Relaxed structures: Fm-3m Ir(100) on Fm-3m Ba2MgWO6(100)

9 cells of Ir(100) on 2 of Ba2MgWO6(100), with [01-1] along [001]; the film is strained by −0.7% and −0.7% in the plane and +0.6% along its normal. The learned potential PET-MAD placed the film on the substrate, for up to three pairs of terminations. DFT then relaxed up to 6 Å on each side of the interface, with the rest of the substrate held and the rest of the film rigid, and the same atoms of each slab alone.

The interface (Ba20Ir63Mg10O60W10), relaxed in r2SCAN+rVV10:
163
Lattice="5.7104 5.7104 0 -5.7104 5.7104 0 0 0 46.08" pbc="T T F"
O -0.009 5.709 7.029
O 5.702 5.709 7.029
Ba 0.002 2.854 7.212
Ba -2.845 5.715 7.212
Ba 2.865 5.715 7.212
O -2.854 8.562 7.241
Ba 0.002 8.564 7.212
O 2.856 8.562 7.241
Mg 0 0 9.072
Mg 0 5.71 9.072
W -2.855 2.856 9.171
W 2.856 2.856 9.171
O -4.214 4.214 9.165
O -1.493 4.213 9.165
O 1.496 4.214 9.165
O -4.214 7.205 9.166
O -1.496 7.203 9.168
O 1.496 7.205 9.166
O 4.215 7.203 9.168
O -1.493 9.924 9.165
O -2.854 2.855 11.104
O 2.856 2.855 11.104
Ba 0 2.856 11.199
Ba -2.854 5.713 11.199
Ba 2.857 5.713 11.199
Ba 0 8.567 11.199
O 0.001 5.708 11.292
O 0.001 11.418 11.292
W 0 0 13.214
O -1.365 1.365 13.214
O 1.365 1.365 13.214
Mg -2.855 2.855 13.214
Mg 2.855 2.855 13.214
O -4.346 4.346 13.214
O -1.365 4.346 13.214
O 1.365 4.346 13.214
O 4.346 4.346 13.214
W 0 5.71 13.214
O -1.365 7.075 13.214
O 1.365 7.075 13.214
O 0 0 15.144
O 0 5.71 15.144
Ba 0 2.855 15.233
Ba -2.855 5.71 15.233
Ba 2.855 5.71 15.233
Ba 0 8.566 15.233
O -2.855 2.855 15.321
O 2.855 2.855 15.321
Mg 0 0 17.252
O -1.49 1.49 17.252
O 1.49 1.49 17.252
W -2.855 2.855 17.252
W 2.855 2.855 17.252
O -4.22 4.22 17.252
O -1.49 4.22 17.252
O 1.49 4.22 17.252
O 4.22 4.22 17.252
Mg 0 5.71 17.252
O -1.49 7.201 17.252
O 1.49 7.201 17.252
O -2.855 2.855 19.182
O 2.855 2.855 19.182
Ba 0 2.855 19.27
Ba -2.855 5.71 19.27
Ba 2.855 5.71 19.27
Ba 0 8.566 19.27
O 0 0 19.359
O 0 5.71 19.359
O -1.373 1.373 21.227
W -0.028 0.027 21.284
O 1.352 1.373 21.298
Mg -2.839 2.838 21.317
Mg 2.84 2.87 21.3
O -1.357 4.342 21.302
O 1.37 4.34 21.257
O -4.363 4.362 21.339
O 4.337 4.358 21.297
W 0.019 5.691 21.281
O -1.355 7.065 21.292
O 1.368 7.066 21.302
O -0.108 0.108 23.223
O 0.058 5.652 23.216
Ba -2.847 5.759 23.243
Ba -0.05 8.556 23.243
Ba 0.024 2.866 23.414
O 2.776 2.932 23.431
Ba 2.844 5.686 23.414
O -2.68 2.679 23.456
O 1.441 9.979 24.879
O -1.463 7.172 24.972
Mg 5.703 5.716 25.242
Mg -0.014 5.723 25.251
W 2.669 8.75 25.342
O 1.53 4.178 25.438
O -1.545 4.276 25.39
O -4.157 7.069 25.44
O 1.433 7.254 25.39
W -2.731 8.441 25.42
O -1.361 9.866 25.437
O -1.475 1.474 25.857
Ir -2.279 4.269 27.445
Ir 1.441 7.989 27.445
Ir 1.464 4.246 27.52
Ir -4.196 6.162 27.528
Ir -0.451 9.905 27.529
Ir -0.419 2.319 27.593
Ir 3.391 6.128 27.592
Ir -0.435 6.145 27.812
Ir -2.303 8.013 27.798
Ir -4.23 4.229 29.355
Ir -0.411 0.411 29.467
Ir -2.338 2.337 29.474
Ir 1.437 2.326 29.484
Ir -0.408 4.192 29.487
Ir 3.383 4.273 29.485
Ir -2.355 6.077 29.537
Ir 1.517 6.117 29.488
Ir -0.367 8.064 29.538
Ir -0.432 2.311 31.415
Ir -2.329 4.213 31.41
Ir 1.487 4.223 31.418
Ir -4.238 6.123 31.407
Ir -0.424 6.133 31.404
Ir 3.399 6.142 31.415
Ir -2.322 8.031 31.416
Ir 1.496 8.038 31.41
Ir -0.413 9.947 31.407
Ir -0.419 0.418 33.36
Ir -2.322 2.321 33.36
Ir 1.485 2.321 33.36
Ir -4.226 4.225 33.36
Ir -0.419 4.225 33.36
Ir 3.388 4.225 33.36
Ir -2.322 6.128 33.36
Ir 1.485 6.128 33.36
Ir -0.419 8.032 33.36
Ir -0.419 2.321 35.299
Ir -2.322 4.224 35.299
Ir 1.485 4.224 35.299
Ir -4.226 6.127 35.299
Ir -0.419 6.127 35.299
Ir 3.388 6.127 35.299
Ir -2.322 8.031 35.299
Ir 1.485 8.031 35.299
Ir -0.419 9.934 35.299
Ir -0.417 0.416 37.234
Ir -2.32 2.319 37.234
Ir 1.487 2.32 37.234
Ir -4.224 4.223 37.234
Ir -0.417 4.223 37.234
Ir 3.39 4.223 37.234
Ir -2.32 6.126 37.234
Ir 1.487 6.126 37.234
Ir -0.417 8.03 37.234
Ir -0.414 2.319 39.072
Ir -2.318 4.223 39.072
Ir 1.489 4.223 39.072
Ir -4.221 6.126 39.072
Ir -0.414 6.126 39.072
Ir 3.393 6.126 39.072
Ir -2.318 8.03 39.072
Ir 1.489 8.03 39.072
Ir -0.414 9.933 39.072

The strained slab of Fm-3m Ir(100) alone (Ir63), relaxed in r2SCAN+rVV10:
63
Lattice="5.7104 5.7104 0 -5.7104 5.7104 0 0 0 25.6" pbc="T T F"
Ir -0.409 2.31 7.058
Ir -2.313 4.214 7.058
Ir 1.494 4.214 7.058
Ir -4.217 6.118 7.058
Ir -0.41 6.117 7.058
Ir 3.398 6.117 7.058
Ir -2.313 8.021 7.058
Ir 1.494 8.021 7.058
Ir -0.41 9.925 7.058
Ir 1.494 2.311 8.915
Ir -0.41 4.214 8.915
Ir 3.397 4.214 8.915
Ir -2.313 6.117 8.915
Ir 1.494 6.118 8.915
Ir 5.301 6.117 8.915
Ir -0.41 8.021 8.915
Ir 3.397 8.021 8.915
Ir 1.494 9.924 8.915
Ir -0.409 2.311 10.851
Ir -2.313 4.214 10.851
Ir 1.494 4.214 10.851
Ir -4.216 6.118 10.851
Ir -0.41 6.117 10.851
Ir 3.398 6.117 10.851
Ir -2.313 8.021 10.851
Ir 1.494 8.021 10.851
Ir -0.409 9.924 10.85
Ir 1.493 2.311 12.8
Ir -0.41 4.214 12.8
Ir 3.397 4.214 12.8
Ir -2.314 6.118 12.8
Ir 1.493 6.118 12.8
Ir 5.3 6.118 12.8
Ir -0.41 8.021 12.8
Ir 3.397 8.021 12.8
Ir 1.493 9.925 12.8
Ir -0.41 2.31 14.739
Ir -2.314 4.213 14.739
Ir 1.493 4.213 14.739
Ir -4.217 6.117 14.739
Ir -0.41 6.117 14.739
Ir 3.397 6.117 14.739
Ir -2.314 8.02 14.739
Ir 1.493 8.02 14.739
Ir -0.41 9.924 14.739
Ir 1.495 2.309 16.675
Ir -0.408 4.213 16.675
Ir 3.399 4.213 16.675
Ir -2.312 6.116 16.675
Ir 1.495 6.116 16.675
Ir 5.302 6.116 16.675
Ir -0.408 8.019 16.675
Ir 3.399 8.019 16.675
Ir 1.495 9.923 16.675
Ir -0.406 2.309 18.513
Ir -2.309 4.212 18.513
Ir 1.498 4.212 18.513
Ir -4.213 6.116 18.513
Ir -0.406 6.116 18.513
Ir 3.401 6.116 18.513
Ir -2.309 8.019 18.513
Ir 1.498 8.019 18.513
Ir -0.406 9.922 18.513

The interface (Ba20Ir63Mg10O60W10), relaxed in r2SCAN+rVV10:
163
Lattice="5.7104 5.7104 0 -5.7104 5.7104 0 0 0 46.08" pbc="T T F"
O -1.329 1.331 6.677
Mg -2.853 2.856 6.688
Mg 2.858 2.856 6.688
O -4.377 4.377 6.676
O -1.329 4.378 6.675
O 1.334 4.377 6.676
O -4.377 7.04 6.67
O -1.329 7.041 6.677
O 1.333 7.04 6.67
O -1.329 10.089 6.675
W -5.708 5.709 6.851
W 0.002 5.709 6.851
Ba 0.002 2.855 8.633
Ba -2.852 5.713 8.631
Ba 2.858 5.713 8.631
Ba 0.002 8.565 8.633
O -5.707 5.709 8.681
O 0.004 5.709 8.681
O -2.856 8.564 8.773
O 2.855 8.564 8.773
O 1.493 1.492 10.714
W -2.856 2.855 10.708
W 2.855 2.855 10.708
O -4.217 4.217 10.715
O -1.491 4.215 10.713
O 1.493 4.217 10.715
O -1.494 7.2 10.715
O 1.493 7.203 10.714
O 4.216 7.2 10.715
O -1.491 9.925 10.713
Mg -0.001 5.71 10.763
Mg 5.71 5.71 10.763
O -2.855 2.855 12.644
O 2.855 2.855 12.644
Ba 0 2.855 12.733
Ba -2.855 5.71 12.733
Ba 2.855 5.71 12.733
Ba 0 8.566 12.733
O 0 0 12.821
O 0 5.71 12.821
W 0 0 14.752
O -1.365 1.365 14.752
O 1.365 1.365 14.752
Mg -2.855 2.855 14.752
Mg 2.855 2.855 14.752
O -4.346 4.346 14.752
O -1.365 4.346 14.752
O 1.365 4.346 14.752
O 4.346 4.346 14.752
W 0 5.71 14.752
O -1.365 7.075 14.752
O 1.365 7.075 14.752
O 0 0 16.682
O 0 5.71 16.682
Ba 0 2.855 16.77
Ba -2.855 5.71 16.77
Ba 2.855 5.71 16.77
Ba 0 8.566 16.77
O -2.855 2.855 16.859
O 2.855 2.855 16.859
Mg 0 0 18.789
O -1.49 1.49 18.789
O 1.49 1.49 18.789
W -2.855 2.855 18.789
W 2.855 2.855 18.789
O -4.22 4.22 18.789
O -1.49 4.22 18.789
O 1.49 4.22 18.789
O 4.22 4.22 18.789
Mg 0 5.71 18.789
O -1.49 7.201 18.789
O 1.49 7.201 18.789
O -2.857 2.857 20.715
O 2.854 2.857 20.714
Ba 0.012 2.857 20.82
Ba -2.857 5.725 20.82
Ba 2.853 5.699 20.82
Ba -0.015 8.567 20.82
O -5.709 5.71 20.913
O -0.003 5.713 20.913
Mg -2.857 2.858 22.708
O 1.356 1.362 22.807
Mg 2.85 2.861 22.848
O 1.355 4.356 22.808
O 4.349 4.355 22.807
O -1.362 7.073 22.806
W -0.003 0.003 22.869
O -1.386 1.386 22.901
O -4.329 4.33 22.917
O -1.387 4.331 22.91
W -0.003 5.714 22.868
O 1.38 7.098 22.908
O -0.007 0.008 24.746
O -0.005 5.716 24.745
Ba 0.113 2.86 24.903
Ba 2.851 5.598 24.903
Ba -2.86 5.859 24.904
O -2.854 8.565 24.857
Ba -0.144 8.571 24.904
O 2.97 8.428 25.912
Ir 2.971 8.429 27.794
Ir 4.923 6.473 28.048
Ir 1.09 2.7 28.079
Ir -0.791 4.641 28.056
Ir 2.985 4.596 28.078
Ir -2.726 6.522 28.093
Ir 1.043 6.475 28.055
Ir -0.837 8.411 28.092
Ir 1.047 10.348 28.06
Ir -0.847 2.7 29.865
Ir -2.727 4.579 29.872
Ir 1.081 4.603 29.93
Ir -4.628 6.512 29.932
Ir -0.828 6.512 29.936
Ir 2.984 6.532 29.864
Ir -2.73 8.416 29.948
Ir 1.105 8.41 29.872
Ir -0.827 10.313 29.932
Ir -0.831 4.599 31.848
Ir 1.085 6.515 31.848
Ir 4.88 6.516 31.848
Ir 2.984 8.411 31.823
Ir 1.086 10.31 31.848
Ir 1.062 2.703 31.852
Ir 2.981 4.624 31.852
Ir -2.729 6.494 31.854
Ir -0.809 8.414 31.853
Ir -0.825 2.703 33.789
Ir -2.728 4.606 33.789
Ir 1.079 4.606 33.789
Ir -4.632 6.51 33.789
Ir -0.825 6.51 33.789
Ir 2.982 6.51 33.789
Ir -2.728 8.413 33.789
Ir 1.079 8.413 33.789
Ir -0.825 10.317 33.789
Ir 1.079 2.702 35.728
Ir -0.825 4.606 35.728
Ir 2.982 4.606 35.728
Ir -2.728 6.509 35.728
Ir 1.079 6.509 35.728
Ir 4.886 6.509 35.728
Ir -0.825 8.412 35.728
Ir 2.982 8.412 35.728
Ir 1.079 10.316 35.728
Ir -0.823 2.701 37.664
Ir -2.727 4.605 37.664
Ir 1.08 4.605 37.664
Ir -4.63 6.508 37.664
Ir -0.823 6.508 37.664
Ir 2.984 6.508 37.664
Ir -2.727 8.412 37.664
Ir 1.08 8.412 37.664
Ir -0.823 10.315 37.664
Ir 1.083 2.701 39.502
Ir -0.82 4.604 39.502
Ir 2.987 4.604 39.502
Ir -2.724 6.508 39.502
Ir 1.083 6.508 39.502
Ir 4.89 6.508 39.502
Ir -0.82 8.411 39.502
Ir 2.987 8.411 39.502
Ir 1.083 10.315 39.502

The interface (Ba20Ir63Mg10O60W10), relaxed in r2SCAN+rVV10:
163
Lattice="5.7104 5.7104 0 -5.7104 5.7104 0 0 0 48" pbc="T T F"
O -2.853 2.858 7.075
O 2.858 2.857 7.075
Ba -0.002 2.857 7.21
Ba -0.002 8.568 7.21
W -2.855 2.855 8.901
W 2.856 2.855 8.901
O -1.428 1.503 8.967
O 1.432 1.504 8.965
O -1.429 4.206 8.966
O 1.432 4.206 8.967
O -1.428 7.213 8.967
O 1.432 7.214 8.965
O -1.429 9.916 8.966
O 1.432 9.916 8.967
Mg 0.001 0.001 9.195
Mg 0.001 5.711 9.195
O -2.854 2.855 10.889
O -2.854 8.565 10.889
Ba -2.855 5.711 10.964
Ba 2.855 5.711 10.964
Ba 0 2.856 11.051
Ba 0 8.567 11.051
O 0 5.708 11.155
O 0 11.418 11.155
W 0 0 13.07
O -1.365 1.365 13.07
O 1.365 1.365 13.07
Mg -2.855 2.855 13.07
Mg 2.855 2.855 13.07
O -4.346 4.346 13.07
O -1.365 4.346 13.07
O 1.365 4.346 13.07
O 4.346 4.346 13.07
W 0 5.71 13.07
O -1.365 7.075 13.07
O 1.365 7.075 13.07
O 0 0 15
O 0 5.71 15
Ba 0 2.855 15.089
Ba -2.855 5.71 15.089
Ba 2.855 5.71 15.089
Ba 0 8.566 15.089
O -2.855 2.855 15.177
O 2.855 2.855 15.177
Mg 0 0 17.108
O -1.49 1.49 17.108
O 1.49 1.49 17.108
W -2.855 2.855 17.108
W 2.855 2.855 17.108
O -4.22 4.22 17.108
O -1.49 4.22 17.108
O 1.49 4.22 17.108
O 4.22 4.22 17.108
Mg 0 5.71 17.108
O -1.49 7.201 17.108
O 1.49 7.201 17.108
O -2.855 2.855 19.038
O 2.855 2.855 19.038
Ba 0 2.855 19.127
Ba -2.855 5.71 19.127
Ba 2.855 5.71 19.127
Ba 0 8.566 19.127
O 0 0 19.215
O 0 5.71 19.215
W 0 0 21.145
O -1.365 1.365 21.145
O 1.365 1.365 21.145
Mg -2.855 2.855 21.145
Mg 2.855 2.855 21.145
O -4.346 4.346 21.145
O -1.365 4.346 21.145
O 1.365 4.346 21.145
O 4.346 4.346 21.145
W 0 5.71 21.145
O -1.365 7.075 21.145
O 1.365 7.075 21.145
Ba 0 2.856 23.145
O -5.681 5.711 23.066
O -0.029 5.711 23.066
Ba 0 8.566 23.145
Ba 2.855 5.711 23.236
O 2.855 2.864 23.331
Ba -2.855 5.711 23.28
O 2.855 8.557 23.331
Mg -5.689 5.711 25.047
Mg -0.021 5.711 25.047
O -1.438 1.486 25.147
O 1.439 4.226 25.147
O 1.439 7.196 25.147
O -1.438 9.936 25.147
O 1.491 1.525 25.254
W 2.856 2.912 25.264
O -1.49 4.187 25.253
O -1.49 7.235 25.254
W 2.856 8.511 25.263
O 1.49 9.897 25.253
Ba 0 2.856 26.905
Ba 0.001 8.567 26.905
O 2.856 3.163 27.211
O 2.856 8.262 27.21
Ir 2.857 3.716 29.242
Ir 2.858 7.711 29.24
Ir 0.902 5.715 29.485
Ir 4.812 5.715 29.484
Ir 0.953 1.853 29.592
Ir -0.95 3.866 29.592
Ir -2.854 5.714 29.561
Ir -0.95 7.563 29.593
Ir 0.953 9.576 29.592
Ir 2.856 5.716 31.238
Ir -0.989 1.901 31.349
Ir 0.994 3.819 31.349
Ir 0.992 7.611 31.35
Ir -0.991 9.529 31.349
Ir -2.854 3.791 31.397
Ir -4.762 5.715 31.421
Ir -0.947 5.714 31.421
Ir -2.854 7.638 31.397
Ir 0.939 1.917 33.308
Ir -0.936 3.802 33.308
Ir 2.857 3.829 33.296
Ir -2.854 5.715 33.321
Ir 0.965 5.715 33.304
Ir 4.748 5.715 33.304
Ir -0.936 7.627 33.308
Ir 2.857 7.601 33.295
Ir 0.939 9.513 33.308
Ir -0.95 1.908 35.251
Ir -2.853 3.811 35.251
Ir 0.953 3.811 35.251
Ir -4.757 5.715 35.251
Ir -0.95 5.715 35.251
Ir 2.857 5.715 35.251
Ir -2.854 7.618 35.251
Ir 0.953 7.618 35.251
Ir -0.95 9.522 35.251
Ir 0.953 1.907 37.19
Ir -0.95 3.81 37.19
Ir 2.857 3.81 37.19
Ir -2.853 5.714 37.19
Ir 0.953 5.714 37.19
Ir 4.76 5.714 37.19
Ir -0.95 7.617 37.19
Ir 2.857 7.617 37.19
Ir 0.953 9.521 37.19
Ir -0.948 1.906 39.125
Ir -2.852 3.809 39.125
Ir 0.955 3.809 39.125
Ir -4.755 5.713 39.125
Ir -0.948 5.713 39.125
Ir 2.859 5.713 39.125
Ir -2.852 7.616 39.125
Ir 0.955 7.616 39.125
Ir -0.948 9.52 39.125
Ir 0.958 1.905 40.964
Ir -0.945 3.809 40.964
Ir 2.861 3.809 40.964
Ir -2.849 5.713 40.964
Ir 0.958 5.713 40.964
Ir 4.765 5.713 40.964
Ir -0.945 7.616 40.964
Ir 2.861 7.616 40.964
Ir 0.958 9.519 40.964
